Relaxed structures: P63mc BeO(10-10) on Immm CsO(011)

7 cells of BeO(10-10) on 4 of CsO(011), with [0001] along [100]; the film is strained by +4.5% and −2.0% in the plane and −0.9% along its normal. The learned potential PET-MAD placed the film on the substrate, for up to three pairs of terminations. DFT then relaxed up to 6 Å on each side of the interface, with the rest of the substrate held and the rest of the film rigid, and the same atoms of each slab alone.

The interface (98 Be, 32 Cs and 130 O atoms), relaxed in r2SCAN+rVV10:
260
Lattice="4.2807 0 0 0 19.6747 0 0 0 48" pbc="T T F"
Cs 4.264 1.579 6.678
Cs 2.123 6.498 6.678
Cs 4.264 11.416 6.678
Cs 2.123 16.335 6.678
O 4.261 4.653 7.401
O 2.12 9.572 7.401
O 4.261 14.49 7.401
O 2.12 19.409 7.401
O 2.122 0.745 8.517
O 4.262 5.663 8.517
O 2.122 10.582 8.517
O 4.262 15.501 8.517
Cs 2.127 3.758 9.16
Cs 4.268 8.676 9.16
Cs 2.127 13.595 9.16
Cs 4.268 18.514 9.16
Cs 2.14 0.898 11.623
Cs 0 5.817 11.623
Cs 2.14 10.735 11.623
Cs 0 15.654 11.623
O 2.14 3.91 12.258
O 0 8.829 12.258
O 2.14 13.748 12.258
O 0 18.667 12.258
O 2.14 4.888 13.405
O 0 9.807 13.405
O 2.14 14.726 13.405
O 0 19.644 13.405
Cs 0 2.982 14.04
Cs 2.14 7.901 14.04
Cs 0 12.82 14.04
Cs 2.14 17.738 14.04
Cs 0 0.122 16.48
Cs 2.14 5.04 16.48
Cs 0 9.959 16.48
Cs 2.14 14.878 16.48
O 0 3.135 17.115
O 2.14 8.053 17.115
O 0 12.972 17.115
O 2.14 17.891 17.115
O 0 4.112 18.262
O 2.14 9.031 18.262
O 0 13.95 18.262
O 2.14 18.868 18.262
Cs 2.14 2.206 18.897
Cs 0 7.125 18.897
Cs 2.14 12.044 18.897
Cs 0 16.962 18.897
Cs 4.206 4.287 21.333
Cs 2.126 9.137 21.354
Cs 4.236 14.093 21.392
Cs 2.168 18.995 21.38
O 2.038 2.367 22.039
O 0.004 7.197 22.061
O 2.059 12.161 22.051
O 0.069 17.061 22.084
O 2.036 3.423 23.095
O 0.009 8.27 23.1
O 2.063 13.186 23.141
O 0.064 18.132 23.128
Cs 4.143 1.524 23.759
Cs 2.195 6.365 23.832
Cs 4.156 11.238 23.753
Cs 2.271 16.229 23.857
O 3.7 14.786 26.847
O 3.703 0.726 26.866
O 3.708 3.534 26.852
O 3.703 6.347 26.851
O 3.701 9.165 26.855
O 3.708 11.971 26.866
O 3.692 17.587 26.862
Be 0.92 3.537 27.011
Be 0.907 6.35 27.048
Be 0.911 9.158 27.023
Be 0.918 11.978 27.044
Be 0.907 14.777 27.036
Be 0.901 17.594 27.027
Be 0.91 0.723 27.062
Be 3.192 4.938 27.447
Be 3.19 7.758 27.444
Be 3.187 13.379 27.441
O 1.542 2.131 27.499
Be 3.189 2.135 27.456
O 1.542 4.943 27.493
O 1.541 7.754 27.495
O 1.542 10.565 27.494
Be 3.19 10.565 27.459
O 1.541 13.38 27.504
O 1.536 16.186 27.494
Be 3.187 16.186 27.461
O 1.537 18.993 27.503
Be 3.184 18.991 27.451
Be 1.022 2.136 29.125
O 3.684 2.133 29.124
Be 1.023 4.94 29.122
O 3.685 4.942 29.119
Be 1.022 7.756 29.124
O 3.685 7.753 29.119
Be 1.022 10.564 29.123
O 3.684 10.564 29.125
Be 1.021 13.377 29.127
O 3.684 13.378 29.123
Be 1.02 16.186 29.124
O 3.682 16.184 29.123
Be 1.02 18.993 29.128
O 3.683 18.995 29.126
O 1.54 0.728 29.83
Be 3.184 0.726 29.841
O 1.542 3.539 29.831
Be 3.186 3.538 29.841
O 1.541 6.348 29.828
Be 3.185 6.348 29.838
O 1.542 9.159 29.83
Be 3.186 9.158 29.84
O 1.541 11.97 29.83
Be 3.185 11.972 29.84
O 1.541 14.783 29.831
Be 3.184 14.779 29.842
O 1.54 17.59 29.831
Be 3.184 17.59 29.842
Be 1.031 0.729 31.396
O 3.681 0.726 31.416
Be 1.031 3.54 31.396
O 3.681 3.536 31.416
O 3.681 6.347 31.416
Be 1.031 6.351 31.396
Be 1.031 9.161 31.396
O 3.681 9.158 31.416
Be 1.031 11.972 31.396
O 3.681 11.968 31.416
Be 1.031 14.783 31.396
O 3.681 14.779 31.416
Be 1.031 17.593 31.396
O 3.681 17.59 31.416
O 1.541 2.132 32.145
O 1.541 4.942 32.145
O 1.541 7.753 32.145
O 1.541 10.564 32.145
O 1.541 13.375 32.145
O 1.541 16.185 32.145
O 1.541 18.996 32.145
Be 3.171 2.134 32.164
Be 3.171 4.945 32.164
Be 3.171 7.755 32.164
Be 3.171 10.566 32.164
Be 3.171 13.377 32.164
Be 3.171 16.187 32.164
Be 3.171 18.998 32.164
Be 1.031 2.135 33.705
O 3.681 2.131 33.724
Be 1.031 4.945 33.705
O 3.681 4.941 33.724
Be 1.031 7.756 33.705
O 3.681 7.752 33.724
Be 1.031 10.566 33.705
O 3.681 10.563 33.724
Be 1.031 13.377 33.705
O 3.681 13.373 33.724
Be 1.031 16.188 33.705
O 3.681 16.184 33.724
Be 1.031 18.998 33.705
O 3.681 18.995 33.724
O 1.541 0.727 34.454
Be 3.171 0.729 34.473
O 1.541 3.537 34.454
Be 3.171 3.539 34.473
O 1.541 6.348 34.454
Be 3.171 6.35 34.473
O 1.541 9.159 34.454
Be 3.171 9.161 34.473
O 1.541 11.969 34.454
Be 3.171 11.971 34.473
O 1.541 14.78 34.454
Be 3.171 14.782 34.473
O 1.541 17.591 34.454
Be 3.171 17.593 34.473
Be 1.031 0.729 36.014
O 3.681 0.726 36.033
Be 1.031 3.54 36.014
O 3.681 3.536 36.033
O 3.681 6.347 36.033
Be 1.031 6.351 36.014
Be 1.031 9.161 36.014
O 3.681 9.158 36.033
Be 1.031 11.972 36.014
O 3.681 11.968 36.033
Be 1.031 14.783 36.014
O 3.681 14.779 36.033
Be 1.031 17.593 36.014
O 3.681 17.59 36.033
O 1.541 2.132 36.763
Be 3.171 2.134 36.781
O 1.541 4.942 36.763
Be 3.171 4.945 36.781
O 1.541 7.753 36.763
Be 3.171 7.755 36.781
O 1.541 10.564 36.763
Be 3.171 10.566 36.781
O 1.541 13.375 36.763
Be 3.171 13.377 36.781
O 1.541 16.185 36.763
Be 3.171 16.187 36.781
O 1.541 18.996 36.763
Be 3.171 18.998 36.781
Be 1.043 2.133 38.33
O 3.684 2.132 38.343
Be 1.043 4.944 38.33
O 3.684 4.943 38.343
Be 1.043 7.755 38.33
O 3.684 7.753 38.343
Be 1.043 10.565 38.33
O 3.684 10.564 38.343
Be 1.043 13.376 38.33
O 3.684 13.375 38.343
Be 1.043 16.187 38.33
O 3.684 16.186 38.343
Be 1.043 18.997 38.33
O 3.684 18.996 38.343
Be 3.162 0.728 39.041
Be 3.162 3.538 39.041
Be 3.162 6.349 39.041
Be 3.162 9.16 39.041
Be 3.162 11.97 39.041
Be 3.162 14.781 39.041
Be 3.162 17.592 39.041
O 1.545 0.728 39.051
O 1.545 3.539 39.051
O 1.545 6.349 39.051
O 1.545 9.16 39.051
O 1.545 11.971 39.051
O 1.545 14.781 39.051
O 1.545 17.592 39.051
Be 1.05 0.73 40.711
O 3.685 0.728 40.665
Be 1.05 3.54 40.711
O 3.685 3.539 40.665
O 3.685 6.349 40.665
Be 1.05 6.351 40.711
Be 1.05 9.162 40.711
O 3.685 9.16 40.665
Be 1.05 11.972 40.711
O 3.685 11.971 40.665
Be 1.05 14.783 40.711
O 3.685 14.781 40.665
Be 1.05 17.594 40.711
O 3.685 17.592 40.665
Be 3.051 2.134 41.109
Be 3.051 4.944 41.109
Be 3.051 7.755 41.109
Be 3.051 10.566 41.109
Be 3.051 13.377 41.109
Be 3.051 16.187 41.109
Be 3.051 18.998 41.109
O 1.564 2.135 41.315
O 1.564 4.945 41.315
O 1.564 7.756 41.315
O 1.564 10.567 41.315
O 1.564 13.377 41.315
O 1.564 16.188 41.315
O 1.564 18.999 41.315

The strained slab of P63mc BeO(10-10) alone (98 Be and 98 O atoms), relaxed in r2SCAN+rVV10:
196
Lattice="4.2807 0 0 0 19.6747 0 0 0 28" pbc="T T F"
O 3.695 0.726 6.764
O 3.695 3.537 6.764
O 3.695 6.348 6.764
O 3.695 9.158 6.764
O 3.695 11.969 6.764
O 3.695 14.78 6.764
O 3.695 17.59 6.764
Be 0.9 0.727 6.963
Be 0.899 3.537 6.963
Be 0.899 6.348 6.963
Be 0.899 9.159 6.963
Be 0.899 11.969 6.963
Be 0.899 14.78 6.963
Be 0.899 17.591 6.963
O 1.532 2.132 7.413
Be 3.181 2.132 7.36
O 1.532 4.943 7.413
Be 3.181 4.942 7.361
O 1.532 7.753 7.413
Be 3.181 7.753 7.361
O 1.532 10.564 7.413
Be 3.181 10.564 7.36
O 1.532 13.375 7.413
Be 3.181 13.374 7.36
O 1.532 16.185 7.413
Be 3.181 16.185 7.361
O 1.532 18.996 7.413
Be 3.181 18.996 7.36
Be 1.014 2.132 9.041
O 3.676 2.132 9.034
Be 1.014 4.943 9.041
O 3.676 4.942 9.034
Be 1.014 7.754 9.041
O 3.676 7.753 9.034
Be 1.014 10.564 9.041
O 3.676 10.564 9.034
Be 1.014 13.375 9.041
O 3.676 13.374 9.034
Be 1.014 16.186 9.041
O 3.676 16.185 9.034
Be 1.014 18.996 9.041
O 3.676 18.996 9.034
O 1.533 0.727 9.743
O 1.533 3.538 9.743
O 1.533 6.348 9.743
O 1.534 9.159 9.743
O 1.533 11.97 9.743
O 1.533 14.78 9.743
O 1.534 17.591 9.743
Be 3.177 0.727 9.754
Be 3.177 3.537 9.754
Be 3.177 6.348 9.754
Be 3.177 9.158 9.754
Be 3.177 11.969 9.754
Be 3.177 14.78 9.754
Be 3.177 17.59 9.754
Be 1.022 0.729 11.308
O 3.672 0.725 11.327
Be 1.022 3.539 11.308
O 3.672 3.536 11.327
Be 1.022 6.35 11.308
O 3.672 6.346 11.327
Be 1.022 9.161 11.308
O 3.672 9.157 11.327
Be 1.022 11.971 11.308
O 3.672 11.968 11.327
Be 1.022 14.782 11.308
O 3.672 14.778 11.327
Be 1.022 17.593 11.308
O 3.672 17.589 11.327
O 1.532 2.131 12.057
Be 3.162 2.133 12.076
O 1.532 4.942 12.057
Be 3.162 4.944 12.076
O 1.532 7.753 12.057
Be 3.162 7.755 12.076
O 1.532 10.563 12.057
Be 3.162 10.566 12.076
O 1.532 13.374 12.057
Be 3.162 13.376 12.076
O 1.532 16.185 12.057
Be 3.162 16.187 12.076
O 1.532 18.995 12.057
Be 3.162 18.997 12.076
Be 1.022 2.134 13.617
O 3.672 2.13 13.636
Be 1.022 4.945 13.617
O 3.672 4.941 13.636
Be 1.022 7.755 13.617
O 3.672 7.752 13.636
Be 1.022 10.566 13.617
O 3.672 10.562 13.636
Be 1.022 13.377 13.617
O 3.672 13.373 13.636
Be 1.022 16.187 13.617
O 3.672 16.184 13.636
Be 1.022 18.998 13.617
O 3.672 18.994 13.636
O 1.532 0.726 14.366
Be 3.162 0.728 14.384
O 1.532 3.537 14.366
Be 3.162 3.539 14.384
O 1.532 6.347 14.366
Be 3.162 6.349 14.384
O 1.532 9.158 14.366
Be 3.162 9.16 14.384
O 1.532 11.969 14.366
Be 3.162 11.971 14.384
O 1.532 14.779 14.366
Be 3.162 14.781 14.384
O 1.532 17.59 14.366
Be 3.162 17.592 14.384
Be 1.022 0.729 15.925
O 3.672 0.725 15.945
Be 1.022 3.539 15.925
O 3.672 3.536 15.945
Be 1.022 6.35 15.925
O 3.672 6.346 15.945
Be 1.022 9.161 15.925
O 3.672 9.157 15.945
Be 1.022 11.971 15.925
O 3.672 11.968 15.945
Be 1.022 14.782 15.925
O 3.672 14.778 15.945
Be 1.022 17.593 15.925
O 3.672 17.589 15.945
O 1.532 2.131 16.674
Be 3.162 2.133 16.693
O 1.532 4.942 16.674
Be 3.162 4.944 16.693
O 1.532 7.753 16.674
Be 3.162 7.755 16.693
O 1.532 10.563 16.674
Be 3.162 10.566 16.693
O 1.532 13.374 16.674
Be 3.162 13.376 16.693
O 1.532 16.185 16.674
Be 3.162 16.187 16.693
O 1.532 18.995 16.674
Be 3.162 18.997 16.693
Be 1.034 2.133 18.242
Be 1.034 4.944 18.242
Be 1.034 7.754 18.242
Be 1.034 10.565 18.242
Be 1.034 13.376 18.242
Be 1.034 16.186 18.242
Be 1.034 18.997 18.242
O 3.675 2.132 18.255
O 3.675 4.942 18.255
O 3.675 7.753 18.255
O 3.675 10.564 18.255
O 3.675 13.374 18.255
O 3.675 16.185 18.255
O 3.675 18.996 18.255
O 1.536 0.727 18.963
Be 3.153 0.727 18.953
O 1.536 3.538 18.963
Be 3.153 3.538 18.953
O 1.536 6.349 18.963
Be 3.153 6.348 18.953
O 1.536 9.159 18.963
Be 3.153 9.159 18.953
O 1.536 11.97 18.963
Be 3.153 11.97 18.953
O 1.536 14.781 18.963
Be 3.153 14.78 18.953
O 1.536 17.591 18.963
Be 3.153 17.591 18.953
Be 1.041 0.729 20.623
O 3.676 0.728 20.577
Be 1.041 3.54 20.623
O 3.676 3.538 20.577
O 3.676 6.349 20.577
Be 1.041 6.351 20.623
Be 1.041 9.161 20.623
O 3.676 9.16 20.577
Be 1.041 11.972 20.623
O 3.676 11.97 20.577
Be 1.041 14.783 20.623
O 3.676 14.781 20.577
Be 1.041 17.593 20.623
O 3.676 17.592 20.577
Be 3.042 2.133 21.021
Be 3.042 4.944 21.021
Be 3.042 7.755 21.021
Be 3.042 10.565 21.021
Be 3.042 13.376 21.021
Be 3.042 16.187 21.021
Be 3.042 18.997 21.021
O 1.555 2.134 21.227
O 1.555 4.945 21.227
O 1.555 7.756 21.227
O 1.555 10.566 21.227
O 1.555 13.377 21.227
O 1.555 16.188 21.227
O 1.555 18.998 21.227
